Relaxed structures: P63/mmc Ta4AlC3(0001) on Fm-3m TaN(100)

6 cells of Ta4AlC3(0001) on 5 of TaN(100), with [11-20] along [011]; the film is strained by −0.5% and −4.2% in the plane and +2.4% along its normal. The learned potential PET-MAD placed the film on the substrate, for up to three pairs of terminations. DFT then relaxed up to 6 Å on each side of the interface, with the rest of the substrate held and the rest of the film rigid, and the same atoms of each slab alone.

The interface (6 Al, 18 C, 30 N and 54 Ta atoms), relaxed in r2SCAN+rVV10:
108
Lattice="3.1032 0 0 0 15.5158 0 0 0 38.4" pbc="T T F"
N 2.826 3.003 7.121
N 2.826 6.106 7.121
N 2.826 9.209 7.121
N 2.826 12.312 7.121
N 2.826 15.415 7.121
Ta 1.272 1.448 7.483
Ta 1.272 4.551 7.483
Ta 1.272 7.654 7.483
Ta 1.272 10.757 7.483
Ta 1.272 13.86 7.483
Ta 2.865 3.025 9.408
Ta 2.865 6.128 9.408
Ta 2.865 9.231 9.408
Ta 2.865 12.334 9.408
Ta 2.865 15.437 9.408
N 1.314 1.476 9.659
N 1.314 4.58 9.659
N 1.314 7.683 9.659
N 1.314 10.786 9.659
N 1.314 13.889 9.659
N 2.802 3.011 11.663
N 2.802 6.114 11.663
N 2.802 9.217 11.663
N 2.802 12.32 11.663
N 2.802 15.423 11.663
Ta 1.259 1.462 11.874
Ta 1.259 4.565 11.874
Ta 1.259 7.668 11.874
Ta 1.259 10.771 11.874
Ta 1.259 13.874 11.874
Ta 2.945 3.004 13.857
Ta 2.98 6.177 13.89
Ta 2.99 9.309 13.869
Ta 2.965 12.199 13.877
N 1.384 13.833 13.931
N 1.431 7.741 14.018
Ta 2.924 15.484 13.961
N 1.411 4.602 14.091
N 1.387 1.514 14.218
N 1.424 10.754 14.297
N 2.946 3.044 16.029
Ta 1.377 14.014 16.047
N 2.944 6.163 16.088
Ta 1.355 7.711 16.141
N 2.954 12.402 16.099
N 2.949 9.274 16.208
N 2.945 0.087 16.336
Ta 1.391 4.494 16.287
Ta 1.405 10.839 16.504
Ta 1.39 1.654 16.637
N 1.399 13.793 18.119
N 1.399 5.054 18.16
N 1.407 7.756 18.203
Ta 2.949 12.303 18.537
Ta 2.953 9.333 18.633
Ta 2.947 15.177 18.625
N 1.395 1.158 18.808
N 1.398 10.806 18.81
Ta 2.953 6.345 18.898
Ta 1.396 3.209 19.065
Ta 1.402 10.976 21.019
Ta 1.399 0.79 21.067
Ta 2.954 13.672 21.201
Ta 2.953 8.398 21.307
Ta 2.951 3.331 21.371
Ta 1.4 5.86 21.375
C 1.401 12.768 22.33
C 2.952 10.219 22.417
C 2.951 15.408 22.409
C 1.4 2.425 22.548
C 1.401 7.619 22.514
C 2.952 5.034 22.593
Ta 1.401 9.376 23.743
Ta 2.952 11.966 23.697
Ta 1.4 14.517 23.704
Ta 2.952 1.543 23.775
Ta 1.4 4.174 23.838
Ta 2.952 6.792 23.831
C 1.4 0.735 25.124
C 2.952 3.317 25.149
C 2.952 8.534 25.132
C 1.4 11.113 25.099
C 2.952 13.678 25.098
C 1.4 5.923 25.158
Ta 1.401 2.491 26.462
Ta 2.952 5.077 26.462
Ta 1.401 7.663 26.462
Ta 2.952 10.249 26.462
Ta 1.401 12.835 26.462
Ta 2.952 15.421 26.462
C 2.951 1.644 27.774
C 1.399 4.23 27.774
C 2.951 6.816 27.774
C 1.399 9.402 27.774
C 2.951 11.988 27.774
C 1.399 14.574 27.774
Ta 1.399 0.802 29.018
Ta 2.951 3.388 29.018
Ta 1.399 5.974 29.018
Ta 2.951 8.56 29.018
Ta 1.399 11.146 29.018
Ta 2.951 13.732 29.018
Al 1.4 2.537 31.241
Al 2.951 5.123 31.241
Al 1.4 7.709 31.241
Al 2.951 10.295 31.241
Al 1.4 12.881 31.241
Al 2.951 15.467 31.241

The strained slab of P63/mmc Ta4AlC3(0001) alone (6 Al, 18 C and 24 Ta atoms), relaxed in r2SCAN+rVV10:
48
Lattice="3.1032 0 0 0 15.5158 0 0 0 23.04" pbc="T T F"
Ta 1.337 0.668 6.565
Ta 2.889 3.254 6.565
Ta 1.337 5.84 6.565
Ta 2.889 8.426 6.565
Ta 1.337 11.012 6.565
Ta 2.889 13.598 6.565
C 1.337 2.408 7.743
C 2.889 4.994 7.743
C 1.337 7.58 7.743
C 2.889 10.166 7.743
C 1.337 12.752 7.743
C 2.889 15.338 7.743
Ta 2.889 1.561 9.055
Ta 1.337 4.147 9.055
Ta 2.889 6.733 9.055
Ta 1.337 9.319 9.055
Ta 2.889 11.905 9.055
Ta 1.337 14.491 9.055
C 1.337 0.712 10.417
C 2.889 3.298 10.417
C 1.337 5.884 10.417
C 2.889 8.47 10.417
C 1.337 11.056 10.417
C 2.889 13.642 10.417
Ta 1.338 2.45 11.752
Ta 2.889 5.036 11.752
Ta 1.338 7.622 11.752
Ta 2.889 10.208 11.752
Ta 1.338 12.794 11.752
Ta 2.889 15.38 11.752
C 2.888 1.603 13.065
C 1.337 4.189 13.065
C 2.888 6.775 13.065
C 1.337 9.361 13.065
C 2.888 11.947 13.065
C 1.337 14.533 13.065
Ta 1.336 0.761 14.308
Ta 2.888 3.347 14.308
Ta 1.336 5.933 14.308
Ta 2.888 8.519 14.308
Ta 1.336 11.105 14.308
Ta 2.888 13.691 14.308
Al 1.337 2.496 16.53
Al 2.889 5.082 16.53
Al 1.337 7.668 16.53
Al 2.889 10.254 16.53
Al 1.337 12.84 16.53
Al 2.889 15.426 16.53
